Relaxed structures from a DFT study of a single Ir adatom at a B step (with a triangular microfacet), with Mg in every second site of its edge, of Ir(111)

They can include metastable forms and reference structures, such as a clean host or a free molecule. Learned potentials proposed many of the starting structures, and made any amorphous part.

A clean slab (Ir94Mg2), relaxed in r2SCAN+rVV10 with the first 48 atoms held:
96
Lattice="10.8442 0 0 0 12.7159 0 0 0 24.9" pbc="T T F"
Ir 0 4.624 2
Ir 2.711 4.624 2
Ir 5.422 4.624 2
Ir 8.133 4.624 2
Ir 1.356 6.936 2.409
Ir 4.067 6.936 2.409
Ir 6.778 6.936 2.409
Ir 9.489 6.936 2.409
Ir 0 9.248 2.817
Ir 2.711 9.248 2.817
Ir 5.422 9.248 2.817
Ir 8.133 9.248 2.817
Ir 1.356 11.56 3.226
Ir 4.067 11.56 3.226
Ir 6.778 11.56 3.226
Ir 9.489 11.56 3.226
Ir 0 1.156 3.635
Ir 2.711 1.156 3.635
Ir 5.422 1.156 3.635
Ir 8.133 1.156 3.635
Ir 1.356 3.468 4.043
Ir 4.067 3.468 4.043
Ir 6.778 3.468 4.043
Ir 9.489 3.468 4.043
Ir 0 5.78 4.452
Ir 2.711 5.78 4.452
Ir 5.422 5.78 4.452
Ir 8.133 5.78 4.452
Ir 1.356 8.092 4.861
Ir 4.067 8.092 4.861
Ir 6.778 8.092 4.861
Ir 9.489 8.092 4.861
Ir 0 10.404 5.27
Ir 2.711 10.404 5.27
Ir 5.422 10.404 5.27
Ir 8.133 10.404 5.27
Ir 1.356 0 5.678
Ir 4.067 0 5.678
Ir 6.778 0 5.678
Ir 9.489 0 5.678
Ir 0 2.312 6.087
Ir 2.711 2.312 6.087
Ir 5.422 2.312 6.087
Ir 8.133 2.312 6.087
Ir 1.356 4.624 6.496
Ir 4.067 4.624 6.496
Ir 6.778 4.624 6.496
Ir 9.489 4.624 6.496
Ir 2.714 6.928 6.877
Ir 5.419 6.928 6.877
Ir 8.136 6.928 6.877
Ir 10.841 6.928 6.877
Ir 1.356 9.236 7.292
Ir 4.067 9.235 7.295
Ir 6.778 9.236 7.292
Ir 9.489 9.235 7.295
Ir 2.714 11.555 7.689
Ir 5.42 11.555 7.689
Ir 8.136 11.555 7.689
Ir 10.842 11.555 7.689
Ir 1.356 1.133 8.105
Ir 4.067 1.147 8.12
Ir 6.778 1.133 8.105
Ir 9.489 1.147 8.12
Ir 2.716 3.442 8.493
Ir 5.418 3.442 8.493
Ir 8.138 3.442 8.493
Ir 10.84 3.442 8.493
Ir 1.356 5.784 8.928
Ir 4.067 5.785 8.936
Ir 6.778 5.784 8.928
Ir 9.489 5.785 8.936
Ir 0.007 8.127 9.375
Ir 2.704 8.127 9.375
Ir 5.429 8.127 9.375
Ir 8.127 8.127 9.375
Ir 1.356 10.446 9.715
Ir 4.067 10.405 9.698
Ir 6.778 10.446 9.715
Ir 9.489 10.405 9.698
Ir 0.001 0 10.111
Ir 2.71 0 10.111
Ir 5.423 0 10.111
Ir 8.132 0 10.111
Ir 1.356 2.299 10.508
Ir 4.067 2.328 10.512
Ir 6.778 2.299 10.508
Ir 9.489 2.328 10.512
Ir 0.027 4.566 10.895
Ir 2.684 4.566 10.895
Ir 5.449 4.566 10.895
Ir 8.106 4.566 10.895
Ir 1.356 6.824 11.249
Ir 6.778 6.824 11.249
Mg 4.067 6.944 11.557
Mg 9.489 6.944 11.557

A clean slab (Ir94Mg2), relaxed in PBEsol with the first 48 atoms held:
96
Lattice="10.834 0 0 0 12.704 0 0 0 24.8766" pbc="T T F"
Ir 0 4.62 1.998
Ir 2.708 4.62 1.998
Ir 5.417 4.62 1.998
Ir 8.125 4.62 1.998
Ir 1.354 6.929 2.406
Ir 4.063 6.929 2.406
Ir 6.771 6.929 2.406
Ir 9.48 6.929 2.406
Ir 0 9.239 2.815
Ir 2.708 9.239 2.815
Ir 5.417 9.239 2.815
Ir 8.125 9.239 2.815
Ir 1.354 11.549 3.223
Ir 4.063 11.549 3.223
Ir 6.771 11.549 3.223
Ir 9.48 11.549 3.223
Ir 0 1.155 3.631
Ir 2.708 1.155 3.631
Ir 5.417 1.155 3.631
Ir 8.125 1.155 3.631
Ir 1.354 3.465 4.04
Ir 4.063 3.465 4.04
Ir 6.771 3.465 4.04
Ir 9.48 3.465 4.04
Ir 0 5.775 4.448
Ir 2.708 5.775 4.448
Ir 5.417 5.775 4.448
Ir 8.125 5.775 4.448
Ir 1.354 8.084 4.856
Ir 4.063 8.084 4.856
Ir 6.771 8.084 4.856
Ir 9.48 8.084 4.856
Ir 0 10.394 5.265
Ir 2.708 10.394 5.265
Ir 5.417 10.394 5.265
Ir 8.125 10.394 5.265
Ir 1.354 0 5.673
Ir 4.063 0 5.673
Ir 6.771 0 5.673
Ir 9.48 0 5.673
Ir 0 2.31 6.081
Ir 2.708 2.31 6.081
Ir 5.417 2.31 6.081
Ir 8.125 2.31 6.081
Ir 1.354 4.62 6.49
Ir 4.063 4.62 6.49
Ir 6.771 4.62 6.49
Ir 9.48 4.62 6.49
Ir 2.712 6.923 6.871
Ir 5.414 6.923 6.871
Ir 8.129 6.923 6.871
Ir 10.831 6.923 6.871
Ir 1.354 9.229 7.287
Ir 4.063 9.228 7.289
Ir 6.771 9.229 7.287
Ir 9.48 9.228 7.289
Ir 2.711 11.545 7.683
Ir 5.415 11.545 7.683
Ir 8.128 11.545 7.683
Ir 10.832 11.545 7.683
Ir 1.354 1.134 8.097
Ir 4.063 1.147 8.109
Ir 6.771 1.134 8.097
Ir 9.48 1.147 8.109
Ir 2.713 3.44 8.485
Ir 5.413 3.44 8.485
Ir 8.13 3.44 8.485
Ir 10.83 3.44 8.485
Ir 1.354 5.776 8.914
Ir 4.063 5.779 8.926
Ir 6.771 5.776 8.914
Ir 9.48 5.779 8.926
Ir 0.007 8.117 9.364
Ir 2.701 8.117 9.364
Ir 5.424 8.117 9.364
Ir 8.118 8.117 9.364
Ir 1.354 10.435 9.703
Ir 4.063 10.398 9.688
Ir 6.771 10.435 9.703
Ir 9.48 10.398 9.688
Ir 0.001 0 10.099
Ir 2.708 0 10.099
Ir 5.418 0 10.099
Ir 8.125 0 10.099
Ir 1.354 2.296 10.496
Ir 4.063 2.322 10.501
Ir 6.771 2.296 10.496
Ir 9.48 2.322 10.501
Ir 0.026 4.56 10.883
Ir 2.683 4.56 10.883
Ir 5.443 4.56 10.883
Ir 8.1 4.56 10.883
Ir 1.354 6.812 11.235
Ir 6.771 6.812 11.235
Mg 4.063 6.941 11.555
Mg 9.48 6.941 11.555

A clean slab (Ir94Mg2), relaxed in RPBE with the first 48 atoms held:
96
Lattice="10.9924 0 0 0 12.8898 0 0 0 25.2404" pbc="T T F"
Ir 0 4.687 2.027
Ir 2.748 4.687 2.027
Ir 5.496 4.687 2.027
Ir 8.244 4.687 2.027
Ir 1.374 7.031 2.442
Ir 4.122 7.031 2.442
Ir 6.87 7.031 2.442
Ir 9.618 7.031 2.442
Ir 0 9.374 2.856
Ir 2.748 9.374 2.856
Ir 5.496 9.374 2.856
Ir 8.244 9.374 2.856
Ir 1.374 11.718 3.27
Ir 4.122 11.718 3.27
Ir 6.87 11.718 3.27
Ir 9.618 11.718 3.27
Ir 0 1.172 3.685
Ir 2.748 1.172 3.685
Ir 5.496 1.172 3.685
Ir 8.244 1.172 3.685
Ir 1.374 3.515 4.099
Ir 4.122 3.515 4.099
Ir 6.87 3.515 4.099
Ir 9.618 3.515 4.099
Ir 0 5.859 4.513
Ir 2.748 5.859 4.513
Ir 5.496 5.859 4.513
Ir 8.244 5.859 4.513
Ir 1.374 8.203 4.927
Ir 4.122 8.203 4.927
Ir 6.87 8.203 4.927
Ir 9.618 8.203 4.927
Ir 0 10.546 5.342
Ir 2.748 10.546 5.342
Ir 5.496 10.546 5.342
Ir 8.244 10.546 5.342
Ir 1.374 0 5.756
Ir 4.122 0 5.756
Ir 6.87 0 5.756
Ir 9.618 0 5.756
Ir 0 2.344 6.17
Ir 2.748 2.344 6.17
Ir 5.496 2.344 6.17
Ir 8.244 2.344 6.17
Ir 1.374 4.687 6.585
Ir 4.122 4.687 6.585
Ir 6.87 4.687 6.585
Ir 9.618 4.687 6.585
Ir 2.751 7.022 6.969
Ir 5.493 7.022 6.969
Ir 8.247 7.022 6.969
Ir 10.989 7.022 6.969
Ir 1.374 9.363 7.388
Ir 4.122 9.36 7.393
Ir 6.87 9.363 7.388
Ir 9.618 9.36 7.393
Ir 2.751 11.714 7.79
Ir 5.494 11.714 7.79
Ir 8.247 11.714 7.79
Ir 10.99 11.714 7.79
Ir 1.374 1.15 8.212
Ir 4.122 1.164 8.226
Ir 6.87 1.15 8.212
Ir 9.618 1.164 8.226
Ir 2.753 3.49 8.606
Ir 5.491 3.49 8.606
Ir 8.249 3.49 8.606
Ir 10.988 3.49 8.606
Ir 1.374 5.865 9.047
Ir 6.87 5.865 9.047
Ir 4.122 5.863 9.054
Ir 9.618 5.863 9.054
Ir 0.009 8.24 9.503
Ir 2.74 8.24 9.503
Ir 5.505 8.24 9.503
Ir 8.236 8.24 9.503
Ir 4.122 10.55 9.826
Ir 9.618 10.55 9.826
Ir 1.374 10.591 9.841
Ir 6.87 10.591 9.841
Ir 0.001 -0.001 10.244
Ir 2.747 -0.001 10.244
Ir 5.498 -0.001 10.244
Ir 8.243 -0.001 10.244
Ir 1.374 2.326 10.648
Ir 6.87 2.326 10.648
Ir 4.122 2.358 10.653
Ir 9.618 2.358 10.653
Ir 0.029 4.621 11.043
Ir 2.719 4.621 11.043
Ir 5.525 4.621 11.043
Ir 8.215 4.621 11.043
Ir 1.374 6.911 11.406
Ir 6.87 6.911 11.406
Mg 4.122 7.03 11.708
Mg 9.618 7.03 11.708
